Relaxed structures: Fm-3m Rb2SnCl6(100) on Fm-3m Rb2TeCl6(100)

1 cell of Rb2SnCl6(100) on 1 of Rb2TeCl6(100), with [011] along [011]; the film is strained by +1.2% and +1.2% in the plane and −1.0% along its normal. The learned potential PET-MAD placed the film on the substrate, for up to three pairs of terminations. DFT then relaxed up to 6 Å on each side of the interface, with the rest of the substrate held and the rest of the film rigid, and the same atoms of each slab alone.

The interface (48 Cl, 16 Rb, 4 Sn and 4 Te atoms), relaxed in r2SCAN+rVV10:
72
Lattice="7.1728 0 0 0 7.1728 0 0 0 53.76" pbc="T T F"
Cl 3.582 3.591 6.687
Rb 3.583 0.004 7.286
Te 3.588 3.587 9.283
Cl 1.797 1.772 9.383
Cl 5.373 1.769 9.383
Cl 1.802 5.398 9.387
Cl 5.374 5.399 9.384
Cl 3.589 3.584 11.82
Rb 0.004 3.582 11.866
Cl 0 7.171 11.905
Rb 3.587 7.17 11.953
Te 0 0 14.457
Cl 1.796 1.796 14.457
Cl 5.376 1.796 14.457
Cl 1.796 5.376 14.457
Cl 5.376 5.376 14.457
Cl 0 0 16.997
Rb 3.586 0 16.992
Rb 0 3.586 16.992
Cl 3.586 3.586 16.988
Cl 1.79 1.79 19.528
Cl 5.383 1.79 19.528
Te 3.586 3.586 19.528
Cl 1.79 5.383 19.528
Cl 5.383 5.383 19.528
Rb 0.001 3.582 22.083
Cl 3.584 3.584 22.079
Cl 0.001 7.168 22.094
Rb 3.585 7.17 22.079
Cl 1.836 1.753 24.637
Cl 5.409 1.833 24.631
Cl 1.756 5.327 24.637
Cl 5.329 5.407 24.63
Te 7.169 7.167 24.638
Cl 3.583 3.578 27.224
Rb 7.167 3.579 27.161
Rb 3.58 7.165 27.161
Cl 7.163 7.166 27.185
Cl 5.303 1.839 29.662
Cl 1.84 1.854 29.658
Sn 3.579 3.578 29.663
Cl 1.854 5.317 29.658
Cl 5.318 5.302 29.662
Cl 3.576 3.578 32.102
Rb 7.164 3.579 32.14
Rb 3.577 7.166 32.138
Cl 7.163 7.164 32.181
Cl 1.711 1.737 34.616
Cl 5.417 1.712 34.617
Cl 1.738 5.445 34.617
Cl 5.444 5.418 34.618
Sn 7.163 7.165 34.617
Cl 3.576 3.578 37.141
Rb 7.163 3.578 37.099
Rb 3.578 7.165 37.097
Cl 7.164 7.165 37.055
Cl 1.858 1.832 39.58
Cl 5.324 1.859 39.578
Sn 3.577 3.578 39.579
Cl 1.83 5.298 39.579
Cl 5.297 5.324 39.577
Cl 3.577 3.578 42.021
Rb 7.162 3.58 42.019
Rb 3.575 7.167 42.107
Cl 7.163 7.167 42.151
Cl 1.711 1.731 44.566
Cl 5.434 1.726 44.567
Cl 1.715 5.435 44.569
Cl 5.438 5.429 44.564
Sn 7.161 7.166 44.597
Rb 7.16 3.579 46.614
Cl 7.162 7.167 47.055

The strained slab of Fm-3m Rb2SnCl6(100) alone (24 Cl, 8 Rb and 4 Sn atoms), relaxed in r2SCAN+rVV10:
36
Lattice="7.1728 0 0 0 7.1728 0 0 0 33.6" pbc="T T F"
Cl 3.571 3.57 6.842
Rb 3.568 7.165 7.28
Cl 1.853 1.838 9.338
Cl 5.297 1.84 9.331
Sn 3.575 3.575 9.301
Cl 1.85 5.309 9.333
Cl 5.3 5.308 9.327
Cl 3.58 3.576 11.748
Rb 7.164 3.576 11.793
Rb 3.578 7.16 11.874
Cl 7.159 7.162 11.876
Cl 1.709 1.736 14.319
Cl 5.415 1.711 14.32
Cl 1.736 5.444 14.32
Cl 5.442 5.417 14.321
Sn 7.162 7.163 14.32
Cl 3.574 3.577 16.844
Rb 7.161 3.577 16.802
Rb 3.576 7.163 16.8
Cl 7.162 7.164 16.758
Cl 1.856 1.83 19.283
Cl 5.322 1.858 19.281
Sn 3.575 3.577 19.282
Cl 1.828 5.297 19.282
Cl 5.296 5.322 19.28
Cl 3.575 3.577 21.724
Rb 7.16 3.579 21.721
Rb 3.573 7.166 21.809
Cl 7.161 7.166 21.854
Cl 1.709 1.73 24.269
Cl 5.432 1.725 24.27
Cl 1.713 5.433 24.272
Cl 5.436 5.428 24.267
Sn 7.159 7.165 24.299
Rb 7.158 3.578 26.317
Cl 7.16 7.166 26.758
